Relaxed structures: P-3m1 PtTe2(0001) on Pn-3m Ag2O(100)

5 cells of PtTe2(0001) on 3 of Ag2O(100), with [1-100] along [011]; the film is strained by −0.7% and −4.5% in the plane and +4.6% along its normal. The learned potential PET-MAD placed the film on the substrate, for up to three pairs of terminations. DFT then relaxed up to 6 Å on each side of the interface, with the rest of the substrate held and the rest of the film rigid, and the same atoms of each slab alone.

The interface (60 Ag, 30 O, 15 Pt and 30 Te atoms), relaxed in r2SCAN+rVV10:
135
Lattice="4.7286 4.7286 0 -9.4571 4.7286 0 0 0 51.2" pbc="T T F"
Ag -1.149 1.167 6.568
Ag -5.878 5.896 6.568
Ag -1.149 5.896 6.568
O -2.673 2.689 6.795
O 2.056 2.689 6.795
O -2.673 7.417 6.795
Ag 1.121 1.397 8.066
Ag -6.111 3.624 8.067
Ag -1.382 3.624 8.067
Ag 3.346 3.624 8.067
Ag -3.608 6.126 8.066
Ag 1.121 6.126 8.066
O 0.004 0.011 9.155
O -4.724 4.739 9.155
O 0.004 4.739 9.155
Ag -1.169 1.176 10.386
Ag -3.551 3.559 10.37
Ag 1.177 3.559 10.37
Ag -5.897 5.904 10.386
Ag -1.169 5.904 10.386
Ag -3.551 8.288 10.37
O -2.364 2.364 11.565
O 2.364 2.364 11.565
O -2.364 7.093 11.565
Ag 1.182 1.182 12.747
Ag -5.911 3.546 12.747
Ag -1.182 3.546 12.747
Ag 3.546 3.546 12.747
Ag -3.546 5.911 12.747
Ag 1.182 5.911 12.747
O 0 0 13.929
O -4.729 4.729 13.929
O 0 4.729 13.929
Ag -1.182 1.182 15.111
Ag -3.546 3.546 15.111
Ag 1.182 3.546 15.111
Ag -5.911 5.911 15.111
Ag -1.182 5.911 15.111
Ag -3.546 8.275 15.111
O -2.364 2.364 16.294
O 2.364 2.364 16.294
O -2.364 7.093 16.294
Ag 1.182 1.182 17.476
Ag -5.911 3.546 17.476
Ag -1.182 3.546 17.476
Ag 3.546 3.546 17.476
Ag -3.546 5.911 17.476
Ag 1.182 5.911 17.476
O 0 0 18.658
O -4.729 4.729 18.658
O 0 4.729 18.658
Ag -1.182 1.182 19.84
Ag -3.546 3.546 19.84
Ag 1.182 3.546 19.84
Ag -5.911 5.911 19.84
Ag -1.182 5.911 19.84
Ag -3.546 8.275 19.84
O -2.364 2.364 21.022
O 2.364 2.364 21.022
O -2.364 7.093 21.022
Ag 1.182 1.182 22.204
Ag -5.911 3.546 22.204
Ag -1.182 3.546 22.204
Ag 3.546 3.546 22.204
Ag -3.546 5.911 22.204
Ag 1.182 5.911 22.204
O 0 0 23.386
O -4.729 4.729 23.386
O 0 4.729 23.386
Ag -1.283 1.108 24.543
Ag -3.608 3.458 24.542
Ag 1.144 3.483 24.535
Ag -5.947 5.859 24.579
Ag -1.256 5.902 24.555
Ag -3.561 8.25 24.58
O -2.539 2.186 25.747
O -7.196 6.985 25.74
O -2.373 7.114 25.81
Ag 0.893 1.078 26.743
Ag -5.74 3.615 26.833
Ag 0.807 5.736 26.761
Ag 3.434 3.533 26.858
Ag -1.45 3.557 26.868
Ag -3.535 5.859 27.013
O -0.437 4.829 28.111
O 4.486 4.757 28.066
O -4.62 4.636 28.231
Ag 1.129 3.272 28.436
Ag -3.183 8.33 28.553
Ag -3.519 2.778 28.788
Te 1.736 5.234 30.532
Te 0.759 1.52 30.592
Te -6.011 3.421 30.563
Te -2.043 4.388 30.585
Te -4.964 7.162 30.578
Pt -3.686 2.755 31.988
Pt 3.881 4.631 32.026
Pt 0.095 3.7 32.056
Pt -6.557 5.587 32.064
Pt -2.78 6.527 32.06
Te -1.521 2.094 33.39
Te 2.278 3.047 33.437
Te -4.364 4.899 33.421
Te -0.563 5.903 33.414
Te -3.426 8.701 33.456
Te 0.611 1.427 36.11
Te -6.009 3.319 36.11
Te -2.226 4.264 36.11
Te 1.557 5.21 36.11
Te -5.063 7.101 36.11
Pt -3.818 2.674 37.534
Pt -0.035 3.619 37.534
Pt 3.748 4.565 37.534
Pt -6.655 5.511 37.534
Pt -2.872 6.456 37.534
Te -1.625 2.027 38.958
Te 2.158 2.973 38.958
Te -4.462 4.865 38.958
Te -0.679 5.81 38.958
Te -3.516 8.647 38.958
Te 0.523 1.329 41.717
Te -6.097 3.221 41.717
Te -2.315 4.167 41.717
Te 1.468 5.112 41.717
Te -5.152 7.004 41.717
Pt -3.911 2.569 43.134
Pt -0.128 3.515 43.134
Pt 3.655 4.46 43.134
Pt -6.748 5.406 43.134
Pt -2.965 6.352 43.134
Te -1.724 1.915 44.577
Te 2.058 2.861 44.577
Te -4.562 4.753 44.577
Te -0.779 5.698 44.577
Te -3.616 8.535 44.577

The strained slab of P-3m1 PtTe2(0001) alone (15 Pt and 30 Te atoms), relaxed in r2SCAN+rVV10:
45
Lattice="4.7286 4.7286 0 -9.4571 4.7286 0 0 0 28" pbc="T T F"
Te 0.725 1.545 6.988
Te -5.895 3.437 6.988
Te -2.113 4.382 6.988
Te 1.67 5.328 6.988
Te -4.95 7.22 6.988
Pt -3.707 2.786 8.428
Pt 0.076 3.732 8.428
Pt 3.859 4.677 8.428
Pt -6.544 5.623 8.428
Pt -2.761 6.569 8.428
Te -1.52 2.132 9.818
Te 2.262 3.078 9.818
Te -4.358 4.969 9.818
Te -0.575 5.915 9.818
Te -3.412 8.752 9.818
Te 0.621 1.45 12.582
Te -5.999 3.341 12.582
Te -2.216 4.287 12.582
Te 1.567 5.233 12.582
Te -5.053 7.124 12.582
Pt -3.808 2.696 14.006
Pt -0.025 3.642 14.006
Pt 3.758 4.588 14.006
Pt -6.645 5.533 14.006
Pt -2.862 6.479 14.006
Te -1.615 2.05 15.43
Te 2.168 2.996 15.43
Te -4.452 4.887 15.43
Te -0.669 5.833 15.43
Te -3.507 8.67 15.43
Te 0.532 1.352 18.189
Te -6.088 3.244 18.189
Te -2.305 4.189 18.189
Te 1.478 5.135 18.189
Te -5.142 7.026 18.189
Pt -3.901 2.591 19.605
Pt -0.119 3.537 19.605
Pt 3.664 4.483 19.605
Pt -6.739 5.429 19.605
Pt -2.956 6.374 19.605
Te -1.715 1.938 21.049
Te 2.068 2.884 21.049
Te -4.552 4.775 21.049
Te -0.769 5.721 21.049
Te -3.606 8.558 21.049
